Relaxed surfaces of CuHg2AlSe4 (I-4)

Miller indices refer to the conventional cell with roughly a = 6.0 Å, c = 11.7 Å. A slab's termination, or an adsorbate's site, needn't be the most stable one. Unless it was free, the lattice is the bulk crystal's, which may come from another functional.

A (102) slab (5 Al, 5 Cu, 10 Hg and 20 Se atoms), relaxed in r2SCAN+rVV10 with the first 8 atoms held:
40
Lattice="5.8871 0 0 0 16.4328 0 0 0 22.6818" pbc="T T F"
Se 1.475 6.118 11.177
Se 1.707 1.825 11.33
Hg 0 3.888 11.334
Cu 0 7.996 11.334
Se 1.236 10.046 11.325
Al 0 12.105 11.334
Hg 0 16.213 11.334
Se 1.468 13.997 11.505
Se 1.523 10.344 6.789
Se 1.43 14.35 7.021
Se 1.567 1.759 7.071
Se 1.732 6.067 7.203
Hg 0.293 8.329 7.74
Cu 0.575 12.262 7.694
Hg 0.358 3.945 7.799
Al 0.44 16.3 7.824
Cu 2.766 1.843 9.144
Hg 2.766 10.214 9.068
Se 4.39 16.429 9.134
Al 2.945 5.998 9.246
Hg 2.912 14.067 9.199
Se 4.116 3.883 9.292
Se 4.695 12.115 9.259
Se 4.305 7.959 9.494
Se 4.368 12.284 13.214
Se 4.496 7.824 13.3
Al 2.963 1.781 13.427
Hg 2.988 10.035 13.38
Se 4.172 16.126 13.387
Se 4.445 3.681 13.545
Hg 2.72 5.655 13.514
Cu 2.742 14.146 13.575
Al 0.359 7.88 14.829
Cu 0.502 3.893 14.855
Hg 0.442 12.119 14.926
Hg 0.456 16.12 14.919
Se 1.684 1.956 15.397
Se 1.473 9.765 15.625
Se 1.281 5.936 15.706
Se 1.794 14.091 15.752

A (102) slab (10 Al, 10 Cu, 20 Hg and 40 Se atoms), relaxed in r2SCAN+rVV10 with the first 32 atoms held:
80
Lattice="11.7743 0 0 0 16.4328 0 0 0 24.4068" pbc="T T F"
Se 1.475 6.118 11.177
Se 7.362 6.118 11.177
Se 1.707 1.825 11.33
Se 7.594 1.825 11.33
Hg 0 3.888 11.334
Hg 5.887 3.888 11.334
Cu 0 7.996 11.334
Cu 5.887 7.996 11.334
Se 1.236 10.046 11.325
Se 7.124 10.046 11.325
Al 0 12.105 11.334
Al 5.887 12.105 11.334
Hg 0 16.213 11.334
Hg 5.887 16.213 11.334
Se 1.468 13.997 11.505
Se 7.355 13.997 11.505
Se 4.419 12.225 13.23
Se 10.306 12.225 13.23
Al 2.944 1.779 13.387
Al 8.831 1.779 13.387
Hg 2.944 5.887 13.387
Hg 8.831 5.887 13.387
Se 4.651 7.932 13.383
Se 10.538 7.932 13.383
Hg 2.944 9.995 13.387
Hg 8.831 9.995 13.387
Cu 2.944 14.104 13.387
Cu 8.831 14.104 13.387
Se 4.18 16.153 13.378
Se 10.067 16.153 13.378
Se 4.412 3.671 13.558
Se 10.299 3.671 13.558
Se 7.326 10.319 6.813
Se 1.534 14.575 6.891
Se 7.292 14.345 7.027
Se 7.451 1.759 7.095
Se 1.55 1.952 7.059
Se 1.833 6.091 7.179
Se 7.609 6.1 7.195
Cu 6.401 12.266 7.677
Al 0.479 0.041 7.792
Hg 6.265 3.978 7.803
Hg 0.281 4.138 7.833
Hg 6.062 8.3 7.779
Al 6.315 16.307 7.834
Hg 0.926 8.553 7.933
Cu 0.266 13.158 8.079
Hg 2.623 10.387 8.844
Hg 8.602 9.869 9.021
Cu 2.738 1.842 9.127
Se 4.37 16.428 9.136
Se 10.309 16.4 9.1
Cu 8.686 1.806 9.155
Al 8.824 6.041 9.249
Se 4.624 12.114 9.229
Hg 8.76 13.981 9.194
Hg 2.857 14.101 9.212
Se 4.133 3.856 9.299
Se 9.97 3.896 9.308
Al 2.988 5.98 9.27
Se 10.527 12.008 9.29
Se 10.325 7.905 9.392
Se 4.262 7.969 9.572
Cu 0.486 3.802 14.823
Cu 6.372 3.902 14.851
Al 0.5 7.832 14.939
Hg 0.514 11.987 14.942
Hg 0.482 16.038 14.888
Hg 6.37 16.072 14.891
Hg 6.414 11.95 14.993
Se 1.682 1.889 15.379
Se 7.532 1.936 15.351
Al 5.887 7.838 15.466
Se 1.403 5.812 15.6
Se 7.311 5.897 15.552
Se 1.889 14.034 15.577
Se 7.744 14.052 15.562
Se 7.467 9.685 15.654
Se 1.61 9.72 15.76
Se 4.222 7.855 17.059

A (101) slab (6 Al, 6 Cu, 12 Hg and 24 Se atoms), relaxed in r2SCAN+rVV10 with the first 22 atoms held:
48
Lattice="5.8871 0 0 0 12.8864 0 0 0 29.8506" pbc="T T F"
Se 4.419 1.923 11.447
Se 1.475 8.366 11.447
Hg 0 6.303 12.307
Hg 2.944 12.746 12.307
Se 1.707 4.346 12.96
Se 4.651 10.789 12.96
Hg 0 2.409 13.616
Hg 2.944 8.852 13.616
Se 1.468 0.363 14.484
Se 4.412 6.806 14.484
Al 2.944 4.958 14.925
Al 0 11.401 14.925
Se 4.18 3.004 15.572
Se 1.236 9.447 15.572
Cu 2.944 1.064 16.235
Cu 0 7.507 16.235
Se 1.475 5.676 16.684
Se 4.419 12.12 16.684
Hg 0 3.613 17.544
Hg 2.944 10.057 17.544
Se 1.707 1.656 18.197
Se 4.651 8.1 18.197
Se 1.934 7.211 7.524
Se 4.782 0.487 7.666
Hg 2.997 2.085 8.215
Hg 0.017 6.253 8.695
Se 4.621 9.321 9.005
Hg 3.24 11.422 8.962
Se 1.117 3.29 9.21
Al 2.911 7.742 9.611
Al 5.886 1.212 9.704
Se 4.083 5.697 10.339
Se 1.18 12.11 10.348
Cu 2.821 3.66 10.931
Cu 5.762 10.089 10.953
Hg 0.024 12.538 18.852
Hg 2.769 6.455 19.042
Se 4.392 4.201 19.641
Se 1.405 10.484 19.66
Al 2.975 2.341 20.118
Al 5.754 8.635 20.342
Se 3.991 0.207 20.785
Cu 0.441 4.684 20.894
Cu 3.262 10.7 20.972
Se 1.291 6.858 21.067
Hg 0.012 1.508 21.716
Se 1.817 3.143 22.071
Se 4.63 9.395 22.185

A (103) slab (4 Al, 4 Cu, 8 Hg and 16 Se atoms), relaxed in r2SCAN+rVV10 with the first 12 atoms held:
32
Lattice="5.8871 0 0 -2.9436 10.5277 0 0 0 26.5697" pbc="T T F"
Se 1.468 0.914 11.223
Hg 0 3.12 11.487
Se 1.707 5.127 11.881
Hg 0 7.15 12.288
Se 1.475 9.367 12.569
Cu 2.944 0.651 13.09
Se 4.18 2.664 13.48
Al 2.944 4.681 13.891
Se -1.475 6.503 14.428
Hg 2.944 8.71 14.692
Se 1.707 0.189 15.087
Hg 0 2.212 15.493
Se 1.21 2.02 7.028
Se 1.555 5.888 7.731
Al 0.44 3.877 8.106
Se 1.795 10.019 8.598
Hg 2.923 1.372 8.813
Hg 0.34 7.87 8.861
Se 4.368 3.754 9.414
Cu 2.815 5.577 9.734
Se -1.792 7.568 10.328
Al 2.931 9.676 10.667
Se 1.345 4.543 15.722
Cu -0.237 6.367 16.509
Se 1.234 8.34 16.731
Al 0.035 10.434 17.137
Hg 3.172 4.683 17.419
Se 4.231 1.898 17.586
Hg 3.382 8.138 18.239
Cu 0.128 0.815 18.406
Se -1.085 5.98 18.72
Se -1.11 10.145 19.217
